Relaxed structures from a DFT study of BBB adsorbed on Ni/Si-terminated NiSi(111)

They can include metastable forms and reference structures, such as a clean host or a free molecule. Learned potentials proposed many of the starting structures, and made any amorphous part.

A slab (B3Ni42Si48), relaxed in rev-vdW-DF2 with the first 51 atoms held:
93
Lattice="12.2077 0 0 -3.6401 9.4845 0 0 0 22.5" pbc="T T F"
Si 10.925 0.632 6
Si 5.643 3.794 6
Si 0.36 6.955 6
Ni 10.224 2.833 6.214
Ni 4.942 5.995 6.214
Ni -0.341 9.156 6.214
Si 5.426 0.475 6.349
Si 0.144 3.637 6.349
Si 7.069 6.798 6.349
Si 1.746 1.488 6.425
Si 8.671 4.65 6.425
Si 3.389 7.811 6.425
Ni 3.874 2.291 6.56
Ni -1.409 5.453 6.56
Ni 5.516 8.614 6.56
Si 8.455 1.331 6.774
Si 3.172 4.492 6.774
Si -2.11 7.654 6.774
Ni 6.365 2.25 7.511
Ni 1.083 5.412 7.511
Ni 8.008 8.573 7.511
Ni -0.119 1.743 7.78
Ni 6.806 4.905 7.78
Ni 1.523 8.066 7.78
Si 9.998 2.662 8.517
Si 4.716 5.824 8.517
Si -0.567 8.985 8.517
Ni 2.372 1.702 8.731
Ni 9.297 4.863 8.731
Ni 4.015 8.025 8.731
Si 6.102 0.357 8.942
Si 4.499 2.505 8.866
Si 0.82 3.518 8.942
Si -0.783 5.667 8.866
Si 7.745 6.68 8.942
Si 6.142 8.828 8.866
Ni 8.229 1.16 9.077
Ni 2.947 4.321 9.077
Ni -2.336 7.483 9.077
Si 0.603 0.2 9.291
Si 7.528 3.361 9.291
Si 2.246 6.522 9.291
Ni 10.721 1.119 10.028
Ni 5.438 4.28 10.028
Ni 0.156 7.441 10.028
Ni 4.236 0.612 10.297
Ni -1.046 3.773 10.297
Ni 5.879 6.934 10.297
Si 2.147 1.531 11.033
Si 9.072 4.692 11.033
Si 3.789 7.854 11.033
Ni 6.74 0.568 11.208
Ni 1.417 3.708 11.252
Ni 8.354 6.909 11.312
Si 8.877 1.41 11.424
Si 3.553 4.464 11.378
Si -0.024 5.544 11.44
Si -1.69 7.671 11.389
Si 5.182 2.358 11.491
Si 6.777 8.71 11.493
Ni 7.308 3.185 11.573
Ni 2.071 6.36 11.629
Ni -3.276 9.478 11.584
Si -0.37 2.214 11.81
Si 6.606 5.395 11.826
Si 1.329 8.558 11.784
Ni 4.481 6.241 12.455
Ni -0.814 9.438 12.592
Ni 9.707 3.197 12.692
Ni -1.889 5.681 12.688
Ni 3.277 2.552 12.82
Ni 4.897 9.001 12.814
Si 6.51 0.332 13.58
Si 1.258 3.377 13.615
Ni 5.675 2.542 13.746
Ni 0.561 5.662 13.7
Si 8.86 7.007 13.819
Ni 7.349 8.701 13.765
Si 0.927 0.21 13.899
Si 9.482 1.204 14.021
Ni -0.57 1.899 14.019
Si 7.756 3.324 13.995
Si 4.021 4.352 13.994
Ni 6.155 5.06 14.013
Si -0.957 7.471 14.008
Ni 1.182 8.201 13.969
Si 2.742 6.485 14.139
Si 4.163 0.909 14.297
B 9.352 4.723 14.313
Si -0.979 4.152 14.443
Si 5.151 7.354 14.389
B 7.026 6.744 14.711
B 7.96 5.389 14.81

A slab (B3Ni42Si48), relaxed in rev-vdW-DF2 with the first 51 atoms held:
93
Lattice="12.2077 0 0 -3.6401 9.4845 0 0 0 22.5" pbc="T T F"
Si 10.925 0.632 6
Si 5.643 3.794 6
Si 0.36 6.955 6
Ni 10.224 2.833 6.214
Ni 4.942 5.995 6.214
Ni -0.341 9.156 6.214
Si 5.426 0.475 6.349
Si 0.144 3.637 6.349
Si 7.069 6.798 6.349
Si 1.746 1.488 6.425
Si 8.671 4.65 6.425
Si 3.389 7.811 6.425
Ni 3.874 2.291 6.56
Ni -1.409 5.453 6.56
Ni 5.516 8.614 6.56
Si 8.455 1.331 6.774
Si 3.172 4.492 6.774
Si -2.11 7.654 6.774
Ni 6.365 2.25 7.511
Ni 1.083 5.412 7.511
Ni 8.008 8.573 7.511
Ni -0.119 1.743 7.78
Ni 6.806 4.905 7.78
Ni 1.523 8.066 7.78
Si 9.998 2.662 8.517
Si 4.716 5.824 8.517
Si -0.567 8.985 8.517
Ni 2.372 1.702 8.731
Ni 9.297 4.863 8.731
Ni 4.015 8.025 8.731
Si 6.102 0.357 8.942
Si 4.499 2.505 8.866
Si 0.82 3.518 8.942
Si -0.783 5.667 8.866
Si 7.745 6.68 8.942
Si 6.142 8.828 8.866
Ni 8.229 1.16 9.077
Ni 2.947 4.321 9.077
Ni -2.336 7.483 9.077
Si 0.603 0.2 9.291
Si 7.528 3.361 9.291
Si 2.246 6.522 9.291
Ni 10.721 1.119 10.028
Ni 5.438 4.28 10.028
Ni 0.156 7.441 10.028
Ni 4.236 0.612 10.297
Ni -1.046 3.773 10.297
Ni 5.879 6.934 10.297
Si 2.147 1.531 11.033
Si 9.072 4.692 11.033
Si 3.789 7.854 11.033
Ni 6.73 0.566 11.228
Ni 1.445 3.715 11.25
Ni 8.35 6.875 11.2
Si 8.861 1.335 11.421
Si 3.581 4.515 11.415
Si -1.723 7.684 11.404
Si 5.195 2.366 11.498
Si -0.109 5.536 11.463
Si 6.819 8.69 11.522
Ni 0.375 0.022 11.588
Ni 7.329 3.185 11.617
Ni 2.018 6.332 11.587
Si -0.319 2.236 11.786
Si 6.554 5.358 11.773
Si 1.335 8.56 11.799
Ni 9.791 3.126 12.496
Ni 4.471 6.32 12.542
Ni -0.805 9.465 12.595
Ni -1.998 5.744 12.795
Ni 3.324 2.625 12.859
Ni 4.948 8.932 12.892
Si 8.007 6.664 13.472
Si 6.542 0.248 13.623
Si 1.26 3.443 13.632
Ni 5.77 2.544 13.744
Ni 0.443 5.634 13.696
Ni 7.394 8.867 13.827
Si 0.969 0.296 13.93
Si 9.475 1.263 14.033
Ni -0.558 1.939 13.98
Si 4.236 4.419 14.046
Ni 6.446 5.027 13.985
Si 2.579 6.371 13.952
Si -1.022 7.5 14.025
Ni 1.13 8.185 13.997
Si 7.945 3.169 14.106
Si 4.226 0.932 14.261
Si 5.714 7.235 14.338
Si -1.188 4.102 14.365
B 9.042 4.846 14.543
B 9.147 7.951 14.709
B 9.511 6.395 14.833

A slab (B3Ni42Si48), relaxed in rev-vdW-DF2 with the first 51 atoms held:
93
Lattice="12.2077 0 0 -3.6401 9.4845 0 0 0 22.5" pbc="T T F"
Si 10.925 0.632 6
Si 5.643 3.794 6
Si 0.36 6.955 6
Ni 10.224 2.833 6.214
Ni 4.942 5.995 6.214
Ni -0.341 9.156 6.214
Si 5.426 0.475 6.349
Si 0.144 3.637 6.349
Si 7.069 6.798 6.349
Si 1.746 1.488 6.425
Si 8.671 4.65 6.425
Si 3.389 7.811 6.425
Ni 3.874 2.291 6.56
Ni -1.409 5.453 6.56
Ni 5.516 8.614 6.56
Si 8.455 1.331 6.774
Si 3.172 4.492 6.774
Si -2.11 7.654 6.774
Ni 6.365 2.25 7.511
Ni 1.083 5.412 7.511
Ni 8.008 8.573 7.511
Ni -0.119 1.743 7.78
Ni 6.806 4.905 7.78
Ni 1.523 8.066 7.78
Si 9.998 2.662 8.517
Si 4.716 5.824 8.517
Si -0.567 8.985 8.517
Ni 2.372 1.702 8.731
Ni 9.297 4.863 8.731
Ni 4.015 8.025 8.731
Si 6.102 0.357 8.942
Si 4.499 2.505 8.866
Si 0.82 3.518 8.942
Si -0.783 5.667 8.866
Si 7.745 6.68 8.942
Si 6.142 8.828 8.866
Ni 8.229 1.16 9.077
Ni 2.947 4.321 9.077
Ni -2.336 7.483 9.077
Si 0.603 0.2 9.291
Si 7.528 3.361 9.291
Si 2.246 6.522 9.291
Ni 10.721 1.119 10.028
Ni 5.438 4.28 10.028
Ni 0.156 7.441 10.028
Ni 4.236 0.612 10.297
Ni -1.046 3.773 10.297
Ni 5.879 6.934 10.297
Si 2.147 1.531 11.033
Si 9.072 4.692 11.033
Si 3.789 7.854 11.033
Ni 8.358 6.888 11.25
Ni 6.714 0.547 11.288
Ni 1.437 3.732 11.316
Si 8.855 1.317 11.445
Si 3.593 4.502 11.415
Si -0.086 5.555 11.362
Si -1.706 7.669 11.412
Si 5.212 2.376 11.454
Si 6.809 8.693 11.487
Ni 7.338 3.168 11.63
Ni 2.044 6.329 11.559
Ni -3.252 9.468 11.568
Si -0.327 2.209 11.803
Si 6.623 5.383 11.792
Si 1.307 8.543 11.804
Ni 9.795 3.112 12.521
Ni 4.521 6.295 12.51
Ni -0.823 9.464 12.54
Ni -1.923 5.745 12.669
Ni 3.367 2.593 12.827
Ni 4.945 8.873 12.894
Ni 0.542 5.44 13.546
Si 6.495 0.04 13.663
Ni 5.784 2.429 13.71
Si 1.317 3.242 13.664
Si 8.27 6.726 13.665
Ni 7.387 8.848 13.744
Si 0.902 0.263 13.919
Si 2.63 6.239 13.901
Ni 0.951 7.892 13.928
Ni -0.582 1.95 14.031
Si 4.381 4.368 13.989
Ni 6.625 4.973 13.992
Si 9.495 1.185 14.063
Si 7.944 3.019 14.069
Si 4.231 0.87 14.211
Si -1.204 4.163 14.349
Si 5.837 7.159 14.271
B 8.916 4.814 14.365
B -0.799 6.744 14.37
B -2.258 6.056 14.729
Si -0.893 8.775 15.094

A slab (B3Ni42Si48), relaxed in rev-vdW-DF2 with the first 51 atoms held:
93
Lattice="12.2077 0 0 -3.6401 9.4845 0 0 0 22.5" pbc="T T F"
Si 10.925 0.632 6
Si 5.643 3.794 6
Si 0.36 6.955 6
Ni 10.224 2.833 6.214
Ni 4.942 5.995 6.214
Ni -0.341 9.156 6.214
Si 5.426 0.475 6.349
Si 0.144 3.637 6.349
Si 7.069 6.798 6.349
Si 1.746 1.488 6.425
Si 8.671 4.65 6.425
Si 3.389 7.811 6.425
Ni 3.874 2.291 6.56
Ni -1.409 5.453 6.56
Ni 5.516 8.614 6.56
Si 8.455 1.331 6.774
Si 3.172 4.492 6.774
Si -2.11 7.654 6.774
Ni 6.365 2.25 7.511
Ni 1.083 5.412 7.511
Ni 8.008 8.573 7.511
Ni -0.119 1.743 7.78
Ni 6.806 4.905 7.78
Ni 1.523 8.066 7.78
Si 9.998 2.662 8.517
Si 4.716 5.824 8.517
Si -0.567 8.985 8.517
Ni 2.372 1.702 8.731
Ni 9.297 4.863 8.731
Ni 4.015 8.025 8.731
Si 6.102 0.357 8.942
Si 4.499 2.505 8.866
Si 0.82 3.518 8.942
Si -0.783 5.667 8.866
Si 7.745 6.68 8.942
Si 6.142 8.828 8.866
Ni 8.229 1.16 9.077
Ni 2.947 4.321 9.077
Ni -2.336 7.483 9.077
Si 0.603 0.2 9.291
Si 7.528 3.361 9.291
Si 2.246 6.522 9.291
Ni 10.721 1.119 10.028
Ni 5.438 4.28 10.028
Ni 0.156 7.441 10.028
Ni 4.236 0.612 10.297
Ni -1.046 3.773 10.297
Ni 5.879 6.934 10.297
Si 2.147 1.531 11.033
Si 9.072 4.692 11.033
Si 3.789 7.854 11.033
Ni 1.442 3.732 11.228
Ni 6.707 0.552 11.294
Ni 8.377 6.879 11.26
Si 8.856 1.325 11.396
Si 5.166 2.385 11.446
Si 3.592 4.539 11.427
Si -0.106 5.531 11.44
Si -1.691 7.657 11.427
Si 6.863 8.687 11.447
Ni 0.402 0.007 11.612
Ni 7.301 3.157 11.573
Ni 2.031 6.333 11.579
Si -0.319 2.214 11.785
Si 6.603 5.382 11.794
Si 1.294 8.565 11.881
Ni 9.756 3.096 12.529
Ni -0.813 9.47 12.511
Ni 4.508 6.335 12.587
Ni 3.307 2.628 12.783
Ni -1.939 5.733 12.848
Ni 5.015 8.868 12.774
Si 1.251 3.304 13.583
Si 8.213 6.499 13.625
Ni 5.73 2.385 13.674
Ni 0.516 5.541 13.665
Ni 7.424 8.736 13.705
Si 6.892 0.409 13.766
Si 7.867 3.152 13.912
Si 9.543 1.166 14.008
Ni -0.502 1.777 13.963
Si 4.315 4.311 14.045
Ni 6.458 4.973 13.989
Si 2.647 6.099 13.994
Si -0.99 7.547 13.993
Si -2.665 9.418 14.077
Ni 1.084 9.376 14.066
Si -1.097 3.998 14.232
B 4.013 7.793 14.263
Si 5.898 7.188 14.436
B 0.994 7.399 14.416
Si 2.916 1.297 14.596
B 2.473 8.087 14.71

A slab (B3Ni42Si48), relaxed in rev-vdW-DF2 with the first 51 atoms held:
93
Lattice="12.2077 0 0 -3.6401 9.4845 0 0 0 22.5" pbc="T T F"
Si 10.925 0.632 6
Si 5.643 3.794 6
Si 0.36 6.955 6
Ni 10.224 2.833 6.214
Ni 4.942 5.995 6.214
Ni -0.341 9.156 6.214
Si 5.426 0.475 6.349
Si 0.144 3.637 6.349
Si 7.069 6.798 6.349
Si 1.746 1.488 6.425
Si 8.671 4.65 6.425
Si 3.389 7.811 6.425
Ni 3.874 2.291 6.56
Ni -1.409 5.453 6.56
Ni 5.516 8.614 6.56
Si 8.455 1.331 6.774
Si 3.172 4.492 6.774
Si -2.11 7.654 6.774
Ni 6.365 2.25 7.511
Ni 1.083 5.412 7.511
Ni 8.008 8.573 7.511
Ni -0.119 1.743 7.78
Ni 6.806 4.905 7.78
Ni 1.523 8.066 7.78
Si 9.998 2.662 8.517
Si 4.716 5.824 8.517
Si -0.567 8.985 8.517
Ni 2.372 1.702 8.731
Ni 9.297 4.863 8.731
Ni 4.015 8.025 8.731
Si 6.102 0.357 8.942
Si 4.499 2.505 8.866
Si 0.82 3.518 8.942
Si -0.783 5.667 8.866
Si 7.745 6.68 8.942
Si 6.142 8.828 8.866
Ni 8.229 1.16 9.077
Ni 2.947 4.321 9.077
Ni -2.336 7.483 9.077
Si 0.603 0.2 9.291
Si 7.528 3.361 9.291
Si 2.246 6.522 9.291
Ni 10.721 1.119 10.028
Ni 5.438 4.28 10.028
Ni 0.156 7.441 10.028
Ni 4.236 0.612 10.297
Ni -1.046 3.773 10.297
Ni 5.879 6.934 10.297
Si 2.147 1.531 11.033
Si 9.072 4.692 11.033
Si 3.789 7.854 11.033
Ni 1.454 3.731 11.205
Ni 8.355 6.865 11.243
Ni 6.706 0.551 11.279
Si 8.842 1.361 11.398
Si 3.59 4.509 11.433
Si -1.711 7.666 11.415
Si 5.176 2.372 11.495
Si -0.119 5.527 11.508
Si 6.816 8.697 11.469
Ni 0.372 0.003 11.611
Ni 7.311 3.18 11.576
Ni 2.017 6.334 11.575
Si -0.279 2.245 11.782
Si 6.581 5.378 11.765
Si 1.296 8.531 11.787
Ni -0.792 9.467 12.535
Ni 9.79 3.164 12.571
Ni 4.462 6.309 12.565
Ni 4.939 8.922 12.817
Ni 3.305 2.609 12.875
Ni -2.01 5.788 12.869
Si 1.275 3.508 13.602
Si 8.152 6.603 13.627
Si 6.48 0.246 13.693
Ni 0.422 5.732 13.738
Ni 7.366 8.874 13.736
Ni 5.813 2.533 13.758
Si 9.585 1.279 13.917
Si 7.967 3.616 13.905
Si 0.956 0.075 13.96
Ni -0.453 1.908 13.982
Si 4.149 4.414 14.042
Ni 6.322 5.057 13.953
Si 2.558 6.421 13.954
Si -1.097 7.594 14.04
Ni 1.108 8.224 13.997
Si 4.143 0.945 14.272
Si -1.08 4.107 14.323
Si 5.811 7.144 14.33
B 7.445 1.872 14.783
B 5.662 8.923 14.981
B 8.105 0.475 15.114
